Relaxed surfaces of MnO2 (Pnma)

Miller indices refer to the conventional cell with roughly a = 9.3 Å, b = 2.9 Å, c = 4.5 Å. A slab's termination, or an adsorbate's site, needn't be the most stable one. Unless it was free, the lattice is the bulk crystal's, which may come from another functional.

A (001) slab with H added as an adsorbate (1 H, 16 Mn and 32 O atoms, net moment 1 μB), relaxed in r2SCAN+U with the first 16 atoms held:
49
Lattice="5.7264 0 0 0 9.2368 0 0 0 23.0042" pbc="T T F"
O 2.14 8.915 5.897
O 5.004 8.914 5.897
O 0.709 2.079 6.174
O 3.573 2.078 6.174
Mn 0.709 8.092 6.809
Mn 3.572 8.092 6.81
Mn 2.141 1.336 6.989
Mn 5.005 1.336 6.989
O 2.141 7.066 7.471
O 5.004 7.065 7.471
O 0.709 0.277 7.884
O 3.572 0.276 7.885
O 0.71 4.874 8.134
O 3.573 4.874 8.134
O 2.142 2.555 8.428
O 5.005 2.556 8.428
Mn 2.143 5.831 8.919
Mn 4.995 5.834 8.918
Mn 0.71 3.367 9.331
Mn 3.589 3.375 9.32
O 0.697 6.717 9.769
O 3.558 6.725 9.769
O 2.142 4.352 10.117
O 5.01 4.371 10.11
O 2.054 8.941 10.433
O 4.969 8.987 10.417
O 3.673 2.168 10.714
O 0.67 2.108 10.795
Mn 0.656 7.931 11.16
Mn 3.514 8.002 11.173
Mn 4.943 1.245 11.618
Mn 2.137 1.279 11.633
O 2.095 7.126 12.044
O 4.934 7.101 12.024
O 3.543 0.253 12.391
O 0.545 0.095 12.536
O 0.657 4.884 12.669
O 3.511 4.871 12.674
O 4.95 2.439 13.15
O 2.086 2.443 13.221
H 0.377 8.919 13.403
Mn 2.086 5.973 13.519
Mn 4.941 5.965 13.509
Mn 0.658 3.501 13.79
Mn 3.513 3.494 13.804
O 0.643 6.806 14.267
O 3.518 6.755 14.301
O 2.081 4.375 14.685
O 4.951 4.355 14.677

A (001) slab with H added as an adsorbate (1 H, 16 Mn and 32 O atoms, net moment 1 μB), relaxed in r2SCAN+U with the first 16 atoms held:
49
Lattice="5.7264 0 0 0 9.2368 0 0 0 23.0042" pbc="T T F"
O 2.14 8.915 5.897
O 5.004 8.914 5.897
O 0.709 2.079 6.174
O 3.573 2.078 6.174
Mn 0.709 8.092 6.809
Mn 3.572 8.092 6.81
Mn 2.141 1.336 6.989
Mn 5.005 1.336 6.989
O 2.141 7.066 7.471
O 5.004 7.065 7.471
O 0.709 0.277 7.884
O 3.572 0.276 7.885
O 0.71 4.874 8.134
O 3.573 4.874 8.134
O 2.142 2.555 8.428
O 5.005 2.556 8.428
Mn 2.14 5.836 8.929
Mn 5.004 5.837 8.929
Mn 0.711 3.375 9.314
Mn 3.574 3.375 9.319
O 0.709 6.711 9.788
O 3.571 6.716 9.787
O 2.14 4.352 10.113
O 5.005 4.353 10.114
O 2.144 8.984 10.385
O 5.001 8.971 10.374
O 0.713 2.092 10.712
O 3.584 2.11 10.734
Mn 0.705 8 11.175
Mn 3.574 7.998 11.177
Mn 2.146 1.227 11.581
Mn 5.019 1.205 11.568
O 2.131 7.196 12.068
O 4.999 7.189 12.069
O 0.721 0.242 12.359
O 3.579 0.258 12.368
O 0.682 4.903 12.627
O 3.502 5.004 12.665
O 2.121 2.466 13.049
O 5.092 2.34 13.078
Mn 2.122 6.027 13.497
Mn 4.953 5.968 13.511
Mn 3.624 3.405 13.71
Mn 0.671 3.463 13.662
O 0.673 6.725 14.337
O 3.535 6.747 14.355
O 5.008 4.286 14.612
O 2.028 4.359 14.756
H 1.774 4.659 15.639

A (001) slab with H added as an adsorbate (1 H, 16 Mn and 32 O atoms, net moment 1 μB), relaxed in r2SCAN+U with the first 16 atoms held:
49
Lattice="5.7264 0 0 0 9.2368 0 0 0 23.0042" pbc="T T F"
O 2.14 8.915 5.897
O 5.004 8.914 5.897
O 0.709 2.079 6.174
O 3.573 2.078 6.174
Mn 0.709 8.092 6.809
Mn 3.572 8.092 6.81
Mn 2.141 1.336 6.989
Mn 5.005 1.336 6.989
O 2.141 7.066 7.471
O 5.004 7.065 7.471
O 0.709 0.277 7.884
O 3.572 0.276 7.885
O 0.71 4.874 8.134
O 3.573 4.874 8.134
O 2.142 2.555 8.428
O 5.005 2.556 8.428
Mn 2.141 5.834 8.929
Mn 5.006 5.832 8.941
Mn 0.71 3.375 9.306
Mn 3.572 3.379 9.31
O 0.722 6.667 9.805
O 3.568 6.693 9.851
O 2.139 4.349 10.114
O 5.007 4.347 10.118
O 2.172 8.94 10.426
O 4.865 9.054 10.355
O 0.704 2.085 10.682
O 3.558 2.127 10.717
Mn 0.716 7.967 11.185
Mn 3.631 8.032 11.204
Mn 2.13 1.231 11.558
Mn 4.992 1.244 11.553
O 5.01 7.186 12.168
O 0.699 0.309 12.368
O 3.57 0.295 12.397
O 2.275 7.313 12.488
O 0.769 4.928 12.725
O 3.591 4.916 12.732
O 2.162 2.464 13.028
O 5.028 2.483 13.017
H 2.293 8.039 13.138
Mn 5.041 5.957 13.622
Mn 0.732 3.45 13.728
Mn 3.605 3.442 13.737
Mn 2.192 5.872 13.746
O 0.749 6.646 14.513
O 3.629 6.601 14.567
O 2.168 4.199 14.713
O 5.039 4.244 14.669

A (001) slab with H added as an adsorbate (1 H, 16 Mn and 32 O atoms, net moment 1 μB), relaxed in r2SCAN+U with the first 16 atoms held:
49
Lattice="5.7264 0 0 0 9.2368 0 0 0 23.0042" pbc="T T F"
O 2.14 8.915 5.897
O 5.004 8.914 5.897
O 0.709 2.079 6.174
O 3.573 2.078 6.174
Mn 0.709 8.092 6.809
Mn 3.572 8.092 6.81
Mn 2.141 1.336 6.989
Mn 5.005 1.336 6.989
O 2.141 7.066 7.471
O 5.004 7.065 7.471
O 0.709 0.277 7.884
O 3.572 0.276 7.885
O 0.71 4.874 8.134
O 3.573 4.874 8.134
O 2.142 2.555 8.428
O 5.005 2.556 8.428
Mn 2.141 5.831 8.926
Mn 5.003 5.828 8.939
Mn 0.711 3.374 9.313
Mn 3.573 3.373 9.317
O 0.719 6.692 9.815
O 3.563 6.697 9.812
O 2.14 4.349 10.109
O 5.006 4.348 10.113
O 5.001 8.963 10.341
O 2.143 8.956 10.372
O 0.705 2.087 10.699
O 3.576 2.096 10.709
Mn 0.668 8.019 11.148
Mn 3.61 8.012 11.159
Mn 2.138 1.228 11.564
Mn 5.006 1.243 11.581
O 5.01 7.203 12.069
O 0.705 0.242 12.343
O 2.134 7.313 12.276
O 3.578 0.251 12.351
O 0.721 4.839 12.635
O 3.556 4.995 12.623
O 2.111 2.369 13.033
O 5.034 2.369 13.029
H 2.089 7.955 13.017
Mn 4.977 5.89 13.543
Mn 2.167 5.797 13.63
Mn 0.705 3.43 13.705
Mn 3.575 3.331 13.785
O 0.716 6.65 14.35
O 3.565 6.632 14.422
O 5.029 4.253 14.621
O 2.101 4.215 14.668

A (001) slab with H added as an adsorbate (1 H, 16 Mn and 32 O atoms, net moment 1 μB), relaxed in r2SCAN+U with the first 16 atoms held:
49
Lattice="5.7264 0 0 0 9.2368 0 0 0 23.0042" pbc="T T F"
O 2.14 8.915 5.897
O 5.004 8.914 5.897
O 0.709 2.079 6.174
O 3.573 2.078 6.174
Mn 0.709 8.092 6.809
Mn 3.572 8.092 6.81
Mn 2.141 1.336 6.989
Mn 5.005 1.336 6.989
O 2.141 7.066 7.471
O 5.004 7.065 7.471
O 0.709 0.277 7.884
O 3.572 0.276 7.885
O 0.71 4.874 8.134
O 3.573 4.874 8.134
O 2.142 2.555 8.428
O 5.005 2.556 8.428
Mn 2.142 5.837 8.927
Mn 5.003 5.837 8.927
Mn 0.71 3.375 9.32
Mn 3.573 3.375 9.315
O 0.709 6.721 9.777
O 3.573 6.716 9.787
O 2.143 4.353 10.113
O 5.002 4.353 10.113
O 2.138 8.992 10.376
O 5.008 8.992 10.376
O 0.709 2.111 10.738
O 3.573 2.103 10.726
Mn 0.71 8.003 11.155
Mn 3.573 8.02 11.168
Mn 2.144 1.227 11.59
Mn 5.001 1.228 11.591
O 2.147 7.21 12.064
O 4.998 7.211 12.065
O 0.71 0.247 12.379
O 3.574 0.25 12.367
O 3.573 4.925 12.574
O 0.709 5.068 12.59
O 2.174 2.406 13.064
O 4.972 2.406 13.067
Mn 2.165 5.93 13.442
Mn 4.98 5.93 13.442
Mn 3.572 3.482 13.677
Mn 0.709 3.408 13.755
O 3.572 6.726 14.27
O 0.709 6.763 14.405
H 0.712 7.73 14.374
O 2.18 4.351 14.579
O 4.963 4.353 14.58

A (001) slab with H added as an adsorbate (1 H, 16 Mn and 32 O atoms, net moment 1 μB), relaxed in r2SCAN+U with the first 16 atoms held:
49
Lattice="5.7264 0 0 0 9.2368 0 0 0 23.0042" pbc="T T F"
O 2.14 8.915 5.897
O 5.004 8.914 5.897
O 0.709 2.079 6.174
O 3.573 2.078 6.174
Mn 0.709 8.092 6.809
Mn 3.572 8.092 6.81
Mn 2.141 1.336 6.989
Mn 5.005 1.336 6.989
O 2.141 7.066 7.471
O 5.004 7.065 7.471
O 0.709 0.277 7.884
O 3.572 0.276 7.885
O 0.71 4.874 8.134
O 3.573 4.874 8.134
O 2.142 2.555 8.428
O 5.005 2.556 8.428
Mn 2.142 5.837 8.928
Mn 5.003 5.837 8.928
Mn 0.71 3.374 9.315
Mn 3.574 3.374 9.319
O 0.71 6.715 9.784
O 3.573 6.718 9.786
O 2.14 4.352 10.112
O 5.006 4.352 10.113
O 2.145 8.988 10.378
O 5.001 8.988 10.377
O 0.71 2.099 10.723
O 3.573 2.108 10.733
Mn 0.711 8.01 11.157
Mn 3.573 8.01 11.172
Mn 2.139 1.228 11.589
Mn 5.006 1.227 11.589
O 2.134 7.211 12.072
O 5.012 7.21 12.071
O 0.71 0.239 12.371
O 3.573 0.258 12.374
O 3.572 5.043 12.549
O 0.709 4.932 12.59
O 2.106 2.407 13.061
O 5.041 2.406 13.06
Mn 2.21 5.919 13.442
Mn 4.936 5.921 13.44
Mn 0.709 3.505 13.665
Mn 3.573 3.361 13.791
O 3.573 6.712 14.31
H 0.71 7.713 14.331
O 0.709 6.748 14.376
O 2.116 4.35 14.579
O 5.028 4.348 14.579

A (001) slab (16 Mn and 32 O atoms), relaxed in r2SCAN+U with the first 16 atoms held:
48
Lattice="5.7264 0 0 0 9.2368 0 0 0 23.0042" pbc="T T F"
O 2.14 8.915 5.897
O 5.004 8.914 5.897
O 0.709 2.079 6.174
O 3.573 2.078 6.174
Mn 0.709 8.092 6.809
Mn 3.572 8.092 6.81
Mn 2.141 1.336 6.989
Mn 5.005 1.336 6.989
O 2.141 7.066 7.471
O 5.004 7.065 7.471
O 0.709 0.277 7.884
O 3.572 0.276 7.885
O 0.71 4.874 8.134
O 3.573 4.874 8.134
O 2.142 2.555 8.428
O 5.005 2.556 8.428
Mn 2.141 5.836 8.93
Mn 5.004 5.836 8.93
Mn 0.71 3.374 9.315
Mn 3.573 3.373 9.315
O 0.71 6.71 9.792
O 3.574 6.71 9.794
O 2.141 4.351 10.113
O 5.004 4.351 10.114
O 2.142 8.97 10.39
O 5.005 8.97 10.39
O 0.708 2.092 10.71
O 3.571 2.091 10.71
Mn 0.711 7.993 11.188
Mn 3.575 7.993 11.189
Mn 2.139 1.219 11.574
Mn 5.002 1.219 11.575
O 2.143 7.174 12.075
O 5.007 7.174 12.075
O 0.709 0.256 12.37
O 3.572 0.256 12.37
O 0.706 4.896 12.622
O 3.569 4.897 12.623
O 2.134 2.451 13.03
O 4.998 2.451 13.03
Mn 2.14 5.958 13.519
Mn 5.002 5.957 13.518
Mn 0.703 3.476 13.696
Mn 3.566 3.475 13.696
O 0.708 6.7 14.331
O 3.571 6.701 14.331
O 2.135 4.296 14.61
O 4.998 4.297 14.61
